Relaxed crystal structures

RbO3 (I4/mcm), relaxed in r2SCAN:
{"group": "I4/mcm", "cell": {"a": 8.922, "c": 7.552}, "sites": [["Rb", "4a", 0, 0, 0.25], ["Rb", "4b", 0, 0.5, 0.25], ["O", "8h", 0.2209, 0.2791, 0], ["O", "16k", 0.0728, 0.249, 0]]}

Sr(O2)2 (I4/mcm), relaxed in r2SCAN:
{"group": "I4/mcm", "cell": {"a": 6.154, "c": 8.119}, "sites": [["Sr", "4a", 0, 0, 0.25], ["O", "16l", 0.212, 0.712, 0.0813]]}

RbCa(O2)3 (Pm-3), relaxed in r2SCAN:
{"group": "Pm-3", "cell": {"a": 4.837}, "sites": [["Ca", "1a", 0, 0, 0], ["Rb", "1b", 0.5, 0.5, 0.5], ["O", "6f", 0.1375, 0, 0.5]]}

RbMg(O2)3 (R-3), relaxed in r2SCAN:
{"group": "R-3", "cell": {"a": 6.966, "c": 7.987}, "sites": [["Mg", "3a", 0, 0, 0], ["Rb", "3b", 0, 0, 0.5], ["O", "18f", 0.2639, 0.2052, 0.1566]]}

RbCaO3(O2)2 (Pm), relaxed in r2SCAN:
{"group": "Pm", "cell": {"a": 4.893, "b": 4.851, "c": 5.512, "beta": 90.69}, "sites": [["Rb", "1a", 0, 0, 0], ["Ca", "1b", 0.4834, 0.5, 0.4972], ["O", "1a", 0.4854, 0, 0.3588], ["O", "1a", 0.4852, 0, 0.5991], ["O", "1b", 0.2877, 0.5, 0.9145], ["O", "1b", 0.5318, 0.5, 0.0294], ["O", "1b", 0.7395, 0.5, 0.8726], ["O", "2c", 0.9903, 0.3625, 0.4425]]}

Rb2Ca2O3(O2)5 (Pm), relaxed in r2SCAN:
{"group": "Pm", "cell": {"a": 4.759, "b": 4.836, "c": 11.058, "beta": 84.89}, "sites": [["Rb", "1a", 0, 0, 0.5326], ["Rb", "1a", 0.9151, 0, 0.0008], ["Ca", "1b", 0.3694, 0.5, 0.2142], ["Ca", "1b", 0.4603, 0.5, 0.7814], ["O", "1a", 0.3826, 0, 0.1567], ["O", "1a", 0.3593, 0, 0.2771], ["O", "2c", 0.8715, 0.3621, 0.2211], ["O", "1b", 0.2899, 0.5, 0.4411], ["O", "1b", 0.633, 0.5, 0.5702], ["O", "1b", 0.5691, 0.5, 0.455], ["O", "1a", 0.4626, 0, 0.7147], ["O", "1a", 0.4487, 0, 0.835], ["O", "2c", 0.9654, 0.3619, 0.7688], ["O", "1b", 0.2774, 0.5, -0.0037], ["O", "1b", 0.5575, 0.5, -0.0049]]}

RbCaO3(O2)2 (Pm), relaxed in r2SCAN:
{"group": "Pm", "cell": {"a": 4.658, "b": 4.809, "c": 6.533, "beta": 75.03}, "sites": [["Ca", "1b", 0, 0.5, 0], ["Rb", "1a", 0.6391, 0, 0.5903], ["O", "1a", 0.0292, 0, 0.8966], ["O", "1a", 0.9399, 0, 0.1056], ["O", "2c", 0.5098, 0.3608, 0.9748], ["O", "1b", 0.953, 0.5, 0.3838], ["O", "1b", 0.2277, 0.5, 0.4172], ["O", "1b", 0.2268, 0.5, 0.622]]}

Ca(O2)2 (Cmmm), relaxed in r2SCAN:
{"group": "Cmmm", "cell": {"a": 4.843, "b": 6.202, "c": 4.544}, "sites": [["Ca", "2a", 0, 0, 0], ["O", "4i", 0, 0.3941, 0], ["O", "4h", 0.1383, 0, 0.5]]}

Rb2Ca2O3(O2)5 (Pm), relaxed in PBE:
{"group": "Pm", "cell": {"a": 4.834, "b": 4.906, "c": 11.36, "beta": 84}, "sites": [["Rb", "1a", 0, 0, 0.5326], ["Rb", "1a", 0.8929, 0, -0.0005], ["Ca", "1b", 0.3422, 0.5, 0.2109], ["Ca", "1b", 0.4468, 0.5, 0.7831], ["O", "1a", 0.3546, 0, 0.1549], ["O", "1a", 0.3208, 0, 0.2731], ["O", "2c", 0.8416, 0.3632, 0.2196], ["O", "1b", 0.2959, 0.5, 0.4347], ["O", "1b", 0.6143, 0.5, 0.5707], ["O", "1b", 0.5699, 0.5, 0.4552], ["O", "1a", 0.4535, 0, 0.7163], ["O", "1a", 0.4308, 0, 0.8345], ["O", "2c", 0.9531, 0.3628, 0.7686], ["O", "1b", 0.2566, 0.5, 0.9948], ["O", "1b", 0.5357, 0.5, 0.9945]]}
